Relaxed surfaces of Hf2ZnN (Cmcm)

Miller indices refer to the conventional cell with roughly a = 3.2 Å, b = 17.1 Å, c = 4.4 Å. A slab's termination, or an adsorbate's site, needn't be the most stable one. Unless it was free, the lattice is the bulk crystal's, which may come from another functional.

A (010) slab (4 Hf, 2 N and 2 Zn atoms), relaxed in RPBE:
8
Lattice="3.2575 0 0 0 4.4429 0 0 0 22.2609" pbc="T T F"
Zn 0 1.111 7.509
Hf 1.629 3.332 8.678
N 0 3.332 10.247
Hf 0 1.111 10.413
Hf 1.629 3.332 11.848
N 1.629 1.111 12.014
Hf 0 1.111 13.583
Zn 1.629 3.332 14.752

A (010) slab with S added as an adsorbate (16 Hf, 8 N, 1 S and 8 Zn atoms), relaxed in RPBE with the first 16 atoms held:
33
Lattice="6.5151 4.4429 0 -6.5151 4.4429 0 0 0 22.2609" pbc="T T F"
Zn 0 1.111 6.259
Zn -3.258 5.554 6.259
Zn 0 5.554 6.259
Zn 3.258 5.554 6.259
Hf -4.886 3.332 7.428
Hf -1.629 3.332 7.428
Hf 1.629 3.332 7.428
Hf 4.886 3.332 7.428
N -3.258 3.332 8.997
N 0 3.332 8.997
N 3.258 3.332 8.997
N 0 7.775 8.997
Hf 0 1.111 9.163
Hf -3.258 5.554 9.163
Hf 0 5.554 9.163
Hf 3.258 5.554 9.163
Hf -4.886 3.332 10.589
Hf -1.629 3.331 10.576
Hf 1.629 3.332 10.589
Hf 4.886 3.334 10.576
N -4.873 5.554 10.738
N 1.615 5.554 10.738
N -1.628 1.111 10.803
N -1.629 5.554 10.804
Hf 0.024 1.111 12.347
Hf -3.286 5.554 12.342
Hf 0.03 5.554 12.342
Hf 3.234 5.554 12.346
Zn 1.623 3.332 13.471
Zn 1.623 7.775 13.471
Zn -1.618 3.505 13.571
Zn -1.618 7.602 13.571
S 4.88 5.554 14.341

A (010) slab (16 Hf, 8 N and 8 Zn atoms), relaxed in RPBE with the first 16 atoms held:
32
Lattice="6.5151 4.4429 0 -6.5151 4.4429 0 0 0 22.2609" pbc="T T F"
Zn 0 1.111 6.259
Zn -3.258 5.554 6.259
Zn 0 5.554 6.259
Zn 3.258 5.554 6.259
Hf -4.886 3.332 7.428
Hf -1.629 3.332 7.428
Hf 1.629 3.332 7.428
Hf 4.886 3.332 7.428
N -3.258 3.332 8.997
N 0 3.332 8.997
N 3.258 3.332 8.997
N 0 7.775 8.997
Hf 0 1.111 9.163
Hf -3.258 5.554 9.163
Hf 0 5.554 9.163
Hf 3.258 5.554 9.163
Hf -4.886 3.332 10.594
Hf -1.629 3.332 10.594
Hf 1.629 3.332 10.594
Hf 4.886 3.332 10.594
N -1.629 1.111 10.764
N 1.629 1.111 10.764
N -1.629 5.554 10.764
N 1.629 5.554 10.764
Hf -0.001 1.111 12.331
Hf -3.257 5.554 12.331
Hf -0.001 5.554 12.331
Hf 3.259 5.554 12.331
Zn -1.621 3.332 13.498
Zn 1.622 3.332 13.495
Zn -1.621 7.775 13.498
Zn 1.622 7.775 13.495
